Relaxed surfaces of K2La2Ti3O10 (I4/mmm)

Miller indices refer to the conventional cell with roughly a = 3.9 Å, c = 29.8 Å. A slab's termination, or an adsorbate's site, needn't be the most stable one. Unless it was free, the lattice is the bulk crystal's, which may come from another functional.

A (001) slab (2 K, 2 La, 10 O and 3 Ti atoms), relaxed in r2SCAN:
17
Lattice="3.8814 0 0 0 3.8814 0 0 0 27.9905" pbc="T T F"
K 0 0 7.829
O 1.941 1.941 8.07
Ti 1.941 1.941 9.807
O 1.941 0 10.205
O 0 1.941 10.205
La 0 0 11.861
O 1.941 1.941 12.081
O 1.941 0 13.995
O 0 1.941 13.995
Ti 1.941 1.941 13.995
O 1.941 1.941 15.91
La 0 0 16.129
O 1.941 0 17.786
O 0 1.941 17.786
Ti 1.941 1.941 18.183
O 1.941 1.941 19.921
K 0 0 20.162

A (101) slab (12 K, 12 La, 60 O and 18 Ti atoms), relaxed in r2SCAN with the first 36 atoms held:
102
Lattice="7.7628 0 0 -1.9407 14.9825 0 0 0 27.1861" pbc="T T F"
O 1.941 14.731 11.669
O 5.822 14.731 11.669
La 1.941 1.865 11.945
La 5.822 1.865 11.945
O 0 3.504 12.159
O 3.881 3.504 12.159
K 1.941 5.872 12.469
K 5.822 5.872 12.469
O 1.941 8.603 12.825
O 5.822 8.603 12.825
Ti 1.941 10.33 13.051
Ti 5.822 10.33 13.051
O 0 10.724 13.102
O 3.881 10.724 13.102
O 1.941 12.581 13.345
O 5.822 12.581 13.345
O 0 14.48 13.593
Ti 1.941 14.48 13.593
O 3.881 14.48 13.593
Ti 5.822 14.48 13.593
O 0 1.396 13.841
O 3.881 1.396 13.841
O 1.941 3.253 14.084
O 5.822 3.253 14.084
Ti 0 3.647 14.135
Ti 3.881 3.647 14.135
O 0 5.374 14.361
O 3.881 5.374 14.361
K 0 8.105 14.718
K 3.881 8.105 14.718
O 1.941 10.473 15.027
O 5.822 10.473 15.027
La 0 12.112 15.241
La 3.881 12.112 15.241
O 1.941 14.228 15.517
O 5.822 14.228 15.517
O 0 0.722 7.897
O 3.881 0.939 8.102
La 5.906 2.233 8.249
La 1.857 2.232 8.251
O 0 3.88 8.295
O 3.882 3.8 8.382
K 1.873 6.5 8.564
K 5.891 6.505 8.564
O 1.924 9.165 8.981
O 5.84 9.178 8.974
Ti 1.938 10.855 9.327
Ti 5.826 10.865 9.321
O -0.007 11.23 9.298
O 3.889 11.21 9.298
O 1.948 13.072 9.444
O 5.817 13.157 9.628
Ti 1.942 14.805 9.607
Ti -1.941 14.979 9.631
O 2.017 0.337 9.867
O 5.746 0.343 9.868
O 0.002 1.955 10.158
O 2.016 3.661 10.245
O 5.747 3.659 10.245
Ti 0 4.069 10.221
Ti 3.882 4.262 10.19
O 3.883 5.997 10.31
O -0.001 5.83 10.397
K -0.003 8.64 10.834
K 3.884 8.673 10.812
O 5.824 10.947 11.19
O 1.939 10.977 11.181
La -0.039 12.676 11.376
La 3.92 12.674 11.373
La 1.979 1.301 15.81
La 5.783 1.304 15.813
O 0.001 3 16.006
O 3.88 3.03 15.996
K 1.943 5.337 16.352
K 5.819 5.304 16.374
O 1.942 8.147 16.789
O 5.82 7.98 16.877
O -0.076 10.316 16.941
O 3.956 10.318 16.941
Ti 5.821 9.715 16.997
Ti 1.941 9.908 16.965
O 1.939 12.022 17.028
O -0.076 13.64 17.319
O 3.958 13.634 17.318
O 3.886 0.82 17.558
Ti 1.941 13.98 17.555
Ti 5.821 14.154 17.58
O -0.007 0.905 17.742
O 1.948 2.747 17.888
O 5.814 2.767 17.888
Ti 0.003 3.122 17.859
Ti 3.877 3.112 17.865
O 0.017 4.812 18.205
O 3.864 4.799 18.212
K 0.068 7.477 18.622
K 3.812 7.472 18.622
O 5.822 10.177 18.804
O 1.941 10.097 18.892
La 0.083 11.745 18.936
La 3.798 11.744 18.937
O 5.822 13.038 19.084
O 1.941 13.255 19.289

A (110) slab (8 K, 8 La, 40 O and 12 Ti atoms), relaxed in r2SCAN with the first 28 atoms held:
68
Lattice="5.4891 0 0 -2.7446 14.8563 0 0 0 26.6183" pbc="T T F"
Ti 2.745 0 11.937
O 2.745 1.915 11.937
La 0 2.134 11.937
Ti 2.745 4.185 11.937
O 2.745 5.927 11.937
K 0 6.175 11.937
K 2.745 8.681 11.937
O 0 8.93 11.937
Ti 0 10.671 11.937
La 2.745 12.722 11.937
O 0 12.941 11.937
O 1.372 0 13.309
O 4.117 0 13.309
O 1.372 3.788 13.309
O 4.117 3.788 13.309
O -1.372 11.069 13.309
O 1.372 11.069 13.309
Ti 0 0 14.681
O 0 1.915 14.681
La 2.745 2.134 14.681
Ti 0 4.185 14.681
O 0 5.927 14.681
K 2.745 6.175 14.681
K 0 8.681 14.681
O 2.745 8.93 14.681
Ti 2.745 10.671 14.681
La 0 12.722 14.681
O 2.745 12.941 14.681
O 1.619 3.781 8.103
O -1.126 11.076 8.103
O 3.659 0 8.266
K 2.771 6.201 8.937
K 0.027 8.655 8.937
O -0.03 5.853 9.101
O 2.714 9.004 9.101
Ti 5.194 0 9.201
O 0.031 1.868 9.156
La 2.661 2.086 9.237
Ti 0.228 4.133 9.215
Ti 2.972 10.723 9.215
La -0.084 12.77 9.237
O 2.776 12.989 9.156
O 1.657 0 10.326
O 4.025 3.734 10.427
O 1.281 11.122 10.427
O 1.27 3.817 10.716
O -1.475 11.039 10.716
O 4.425 0 10.851
O 1.68 0 15.767
O 4.014 3.817 15.902
O 1.27 11.039 15.902
O 1.281 3.734 16.191
O -1.464 11.122 16.191
O 4.401 0 16.292
Ti 2.449 0 17.417
La -0.084 2.086 17.382
Ti 2.972 4.133 17.403
Ti 0.228 10.723 17.403
La 2.661 12.77 17.382
O 2.776 1.868 17.462
O 2.714 5.853 17.517
O -0.03 9.004 17.517
O 0.031 12.989 17.462
K 0.027 6.201 17.682
K 2.771 8.655 17.682
O 0.914 0 18.352
O 4.364 3.781 18.516
O 1.619 11.076 18.516

A (211) slab (12 K, 12 La, 60 O and 18 Ti atoms), relaxed in r2SCAN with the first 38 atoms held:
102
Lattice="8.6791 0 0 2.6037 14.8816 0 0 0 25.8979" pbc="T T F"
O 4.34 9.168 10.986
K 4.34 6.418 11.146
O 8.679 4.034 11.286
La 4.34 2.383 11.382
O 8.679 0.253 11.507
La 6.943 13.004 11.631
O 2.604 11.353 11.728
K 6.943 8.97 11.867
O 6.943 6.22 12.027
Ti 6.943 4.482 12.129
O 2.604 4.085 12.152
O 6.943 2.215 12.261
O 2.604 0.304 12.373
Ti 6.943 0.304 12.373
O 9.547 13.274 12.485
Ti 9.547 11.007 12.617
O 5.207 11.404 12.594
O 9.547 9.269 12.719
K 9.547 6.519 12.879
O 5.207 4.136 13.019
La 0.868 2.485 13.115
O 5.207 0.354 13.239
La 3.472 13.106 13.364
O 7.811 11.455 13.46
K 3.472 9.071 13.6
O 3.472 6.321 13.76
O 7.811 4.186 13.885
Ti 3.472 4.583 13.862
O 3.472 2.317 13.994
Ti 3.472 0.405 14.106
O 7.811 0.405 14.106
O 6.075 13.375 14.218
Ti 6.075 11.109 14.35
O 10.415 11.505 14.327
O 6.075 9.37 14.452
K 6.075 6.62 14.612
La 6.075 2.586 14.848
O 1.736 4.237 14.751
O 3.861 0.022 7.391
La 2.557 1.917 8.138
O 5.505 5.633 8.073
O 9.098 11.221 8.21
O 5.435 2.311 8.309
O 9.589 14.811 8.344
La 5.25 13.038 8.395
K 5.281 8.412 8.46
Ti 5.222 0.13 8.711
O 0.758 3.555 8.696
O 1.158 0.115 8.824
Ti 5.154 4.092 8.796
K 7.967 6.152 9.028
O 3.448 11.445 9.131
O 7.793 8.835 9.257
Ti 7.825 10.592 9.286
O 7.493 13.252 9.265
O 3.441 3.844 9.447
La 10.182 12.769 9.541
O 6.011 11.058 9.641
La 7.806 1.999 9.7
O 3.568 0.687 9.86
K 1.731 8.789 10.021
O 1.693 6.041 10.18
Ti 1.598 4.301 10.286
O 6.1 3.983 10.366
O 1.649 2.128 10.631
Ti 1.745 0.252 10.684
O 6.007 0.451 10.654
O 4.71 13.233 10.687
Ti 4.262 10.925 10.798
O 8.612 11.21 10.866
O 1.726 0.475 14.86
La 8.877 13.202 14.935
O 4.337 11.557 15.098
K 8.754 9.231 15.471
O 8.701 2.388 15.598
Ti 8.742 4.628 15.734
O 8.588 6.388 15.714
O 4.296 4.256 15.78
O 2.638 13.519 15.78
Ti 8.689 0.521 15.984
O 4.21 0.588 16.001
O 6.913 11.728 16.157
O 2.688 9.458 16.277
Ti 2.685 11.211 16.26
La 2.32 2.586 16.534
K 2.636 6.648 16.548
O 6.898 4.181 16.601
O 6.793 0.594 16.694
La 4.971 13.377 16.717
O 9.536 11.721 16.912
O 1.05 4.39 17.279
O 1.22 0.609 17.359
Ti 5.264 4.232 17.371
Ti 5.205 0.607 17.494
K 5.183 9.57 17.642
O 3.757 11.72 17.642
Ti 7.909 11.868 17.724
O 4.753 2.406 17.949
O 7.378 13.785 18.103
O 5.118 5.706 18.223
K 7.887 6.008 18.469
O 7.436 10.544 18.658

A (211) slab (12 K, 12 La, 60 O and 18 Ti atoms), relaxed in r2SCAN with the first 38 atoms held:
102
Lattice="8.6791 0 0 2.6037 14.8816 0 0 0 25.9127" pbc="T T F"
O 3.472 3.933 11.065
La 7.811 2.282 11.161
O 3.472 0.152 11.286
La 10.415 12.903 11.41
O 6.075 11.252 11.507
K 1.736 8.869 11.646
O 1.736 6.119 11.807
O 6.075 3.984 11.931
Ti 1.736 4.38 11.908
O 1.736 2.114 12.04
Ti 1.736 0.202 12.152
O 6.075 0.202 12.152
O 4.34 13.172 12.264
Ti 4.34 10.906 12.396
O 8.679 11.303 12.373
O 4.34 9.168 12.498
K 4.34 6.418 12.658
O 8.679 4.034 12.798
La 4.34 2.383 12.894
O 8.679 0.253 13.019
La 6.943 13.004 13.143
O 2.604 11.353 13.239
K 6.943 8.97 13.379
O 6.943 6.22 13.539
Ti 6.943 4.482 13.641
O 2.604 4.085 13.664
O 6.943 2.215 13.773
O 2.604 0.304 13.885
Ti 6.943 0.304 13.885
O 9.547 13.274 13.997
Ti 9.547 11.007 14.129
O 5.207 11.404 14.106
O 9.547 9.269 14.231
K 9.547 6.519 14.391
O 5.207 4.136 14.531
La 0.868 2.485 14.627
O 5.207 0.354 14.751
La 3.472 13.106 14.876
O 10.461 14.268 7.167
O 8.926 5.576 7.957
La 8.664 13.196 8.018
K 8.805 8.309 8.071
O 3.814 11.617 8.091
O 8.987 2.166 8.205
O 4.388 14.757 8.198
Ti 0.066 0.306 8.408
O 4.041 3.718 8.568
Ti 8.573 4.008 8.604
O 7.014 14.658 8.737
K 2.746 6.115 8.82
O 6.971 11.452 8.849
O 2.598 8.926 8.881
Ti 2.674 10.688 9.048
La 2.797 2.006 9.373
O 6.971 3.876 9.397
O 9.69 11.509 9.407
La 5.2 12.957 9.495
O 9.653 14.8 9.587
K 5.228 8.722 9.736
Ti 5.088 4.239 9.981
O 5.135 6.002 10.013
O 0.885 3.88 10.17
Ti 5.267 0.138 10.351
O 5.197 1.992 10.438
O 0.719 0.121 10.483
O 7.878 9.21 10.453
Ti 7.701 10.982 10.493
O 3.398 11.178 10.693
O 7.945 13.08 10.712
K 7.703 6.275 10.843
O 7.815 11.457 14.923
K 3.529 9.124 15.091
O 7.853 4.19 15.391
O 3.213 2.288 15.459
Ti 3.53 4.461 15.454
Ti 3.516 0.325 15.583
O 3.376 6.209 15.553
O 6.123 13.377 15.654
O 10.361 11.568 15.937
O 6.085 9.354 15.984
Ti 6.128 11.102 15.979
O 7.676 0.613 16.085
K 6.043 6.684 16.221
La 6.049 2.583 16.379
O 1.659 0.298 16.495
La 8.442 13.185 16.569
O 1.538 3.895 16.666
O 4.28 11.554 16.678
Ti 8.547 4.682 17.04
K 8.526 9.246 17.123
O 4.251 3.987 17.153
O 8.638 6.441 17.197
O 4.433 0.784 17.274
O 7.199 11.578 17.425
Ti 0.153 0.168 17.51
Ti 2.681 11.437 17.491
La 2.739 2.269 17.9
O 7.327 3.764 17.941
K 2.451 7.108 17.93
O 10.863 13.302 17.95
O 2.315 9.879 18.13
O 0.616 1.362 18.683

A (100) slab (12 K, 12 La, 60 O and 18 Ti atoms), relaxed in r2SCAN:
102
Lattice="3.8814 0 0 0 29.7126 0 0 0 25.3435" pbc="T T F"
K 0 8.629 7.695
K 0 21.083 7.695
O 1.941 3.891 7.797
O 0 5.963 7.824
O 1.941 11.367 7.778
O 1.941 14.856 7.776
O 1.941 18.345 7.778
O 0 23.75 7.824
O 1.941 25.821 7.797
O 1.941 0 7.948
Ti 0 4.247 7.941
Ti 0 25.466 7.941
Ti 0 0 7.996
O 0 1.909 8.012
O 0 27.804 8.012
La 0 12.816 8.072
La 0 16.897 8.072
La 1.941 2.164 9.545
O 1.941 8.976 9.505
O 1.941 20.736 9.505
La 1.941 27.548 9.545
K 1.941 6.207 9.738
Ti 1.941 10.722 9.657
O 0 11.1 9.724
O 0 14.856 9.661
Ti 1.941 14.856 9.741
O 0 18.613 9.724
Ti 1.941 18.991 9.657
K 1.941 23.505 9.738
O 0 0 9.825
O 0 3.929 9.775
O 1.941 12.959 9.841
O 1.941 16.753 9.841
O 0 25.784 9.775
K 0 8.706 11.615
K 0 21.006 11.615
O 1.941 3.852 11.714
Ti 0 4.255 11.749
O 0 5.992 11.747
O 1.941 10.973 11.66
O 1.941 14.856 11.68
O 1.941 18.739 11.66
O 0 23.721 11.747
Ti 0 25.458 11.749
O 1.941 25.861 11.714
Ti 0 0 11.752
O 1.941 0 11.814
O 0 1.938 11.767
La 0 12.698 11.849
La 0 17.015 11.849
O 0 27.775 11.767
La 1.941 2.158 13.494
O 0 14.856 13.529
La 1.941 27.554 13.494
O 1.941 8.864 13.597
Ti 1.941 10.601 13.595
O 0 11.005 13.629
O 1.941 12.918 13.577
Ti 1.941 14.856 13.591
O 1.941 16.794 13.577
O 0 18.708 13.629
Ti 1.941 19.111 13.595
O 1.941 20.848 13.597
O 0 0 13.664
O 0 3.883 13.683
K 1.941 6.15 13.729
K 1.941 23.563 13.729
O 0 25.829 13.683
O 0 1.897 15.503
O 1.941 14.856 15.518
O 0 27.815 15.503
Ti 0 0 15.603
O 1.941 3.757 15.619
K 0 8.649 15.606
O 1.941 10.928 15.569
O 1.941 18.785 15.569
K 0 21.064 15.606
O 1.941 25.956 15.619
O 1.941 0 15.682
Ti 0 4.135 15.686
Ti 0 25.578 15.686
O 0 5.88 15.839
La 0 12.692 15.799
La 0 17.021 15.799
O 0 23.833 15.839
La 1.941 2.04 17.272
O 1.941 12.947 17.331
Ti 1.941 14.856 17.348
O 1.941 16.765 17.331
La 1.941 27.672 17.272
Ti 1.941 10.61 17.402
O 0 14.856 17.395
Ti 1.941 19.103 17.402
O 1.941 8.894 17.519
O 0 10.965 17.546
O 0 18.748 17.546
O 1.941 20.819 17.519
O 0 0 17.568
O 0 3.489 17.565
K 1.941 6.227 17.649
K 1.941 23.486 17.649
O 0 26.223 17.565

A (213) slab (12 K, 12 La, 60 O and 18 Ti atoms), relaxed in r2SCAN with the first 41 atoms held:
102
Lattice="8.6791 0 0 -0.8679 15.0827 0 0 0 26.2678" pbc="T T F"
O 0 7.336 11.24
O 6.943 12.551 11.207
Ti 2.604 12.159 11.275
O 1.736 1.348 11.408
Ti 0 5.621 11.54
O 4.34 5.229 11.609
O 2.604 10.444 11.576
La 5.207 14.329 11.776
O 0 3.385 11.932
K 2.604 7.731 12.051
O 0.868 12.7 12.062
Ti 0 1.498 12.263
O 4.34 1.498 12.263
O 6.943 5.379 12.464
K 5.207 10.349 12.474
O 7.811 14.695 12.593
La 2.604 3.75 12.749
O 5.207 7.636 12.949
O 3.472 12.85 12.916
Ti 7.811 12.459 12.985
O 6.943 1.648 13.117
Ti 5.207 5.92 13.25
O 0.868 5.529 13.319
O 7.811 10.743 13.286
La 1.736 14.629 13.486
O 5.207 3.684 13.642
K 7.811 8.03 13.761
O 6.075 13 13.771
O 0.868 1.798 13.972
Ti 5.207 1.798 13.972
O 3.472 5.679 14.173
K 1.736 10.648 14.184
O 4.34 14.994 14.303
La 7.811 4.05 14.459
O 0 13.15 14.626
O 1.736 7.935 14.659
Ti 4.34 12.758 14.695
O 3.472 1.948 14.827
O 6.075 5.828 15.028
Ti 1.736 6.22 14.96
O 4.34 11.043 14.995
O 7.402 5.843 7.278
O 5.194 14.991 7.435
O 7.286 2.8 8.029
Ti 6.805 4.617 8.285
O -0.027 0.476 8.5
Ti 6.939 1.014 8.519
K 0.753 6.808 8.526
La 3.387 14.094 8.482
O 7.396 12.441 8.608
O 2.641 0.65 8.926
O 5.098 4.76 8.981
K 3.537 9.667 9.11
La 0.856 2.635 9.49
O 3.348 6.932 9.474
O 1.864 12.323 9.503
Ti 6.199 11.77 9.699
O 5.339 0.854 9.755
O 6.092 10.008 9.833
O 7.767 4.825 9.863
La 0.088 13.891 9.916
Ti 3.536 5.252 9.958
O 4.508 12.567 10.016
O 3.366 3.077 10.19
K 6.069 7.381 10.233
Ti 3.534 1.203 10.494
O 7.673 1.436 10.558
O 1.685 5.023 10.56
K 0.031 10.043 10.807
O 2.743 14.391 10.968
La 6.115 3.308 11.247
La 7.185 14.925 15.072
O 1.622 3.954 15.212
O 2.6 13.318 15.365
K 4.356 8.348 15.626
O 6.17 2.099 15.71
O -0.121 5.845 15.775
O 1.763 0.274 15.884
Ti 1.865 2.206 15.868
K 7.004 11.056 16.103
O 7.03 8.431 16.279
La 4.375 4.668 16.395
O 5.162 13.54 16.4
Ti 0.965 13.121 16.595
O 2.399 6.045 16.748
La 4.139 0.223 16.799
O 0.04 2.411 16.778
Ti 6.924 6.76 16.785
O 0.998 11.388 16.806
O 7.806 13.666 17.163
Ti 6.997 2.246 17.329
O 2.931 2.622 17.278
K 0.801 8.707 17.329
O 5.245 6.47 17.403
La 0.681 4.838 17.732
O 6.611 3.89 17.756
O 2.06 13.785 17.896
Ti 6.155 13.849 17.957
O 6.425 0.629 18.132
O 8.13 6.55 18.218
K 3.448 11.649 18.231
O 5.686 12.657 19.044
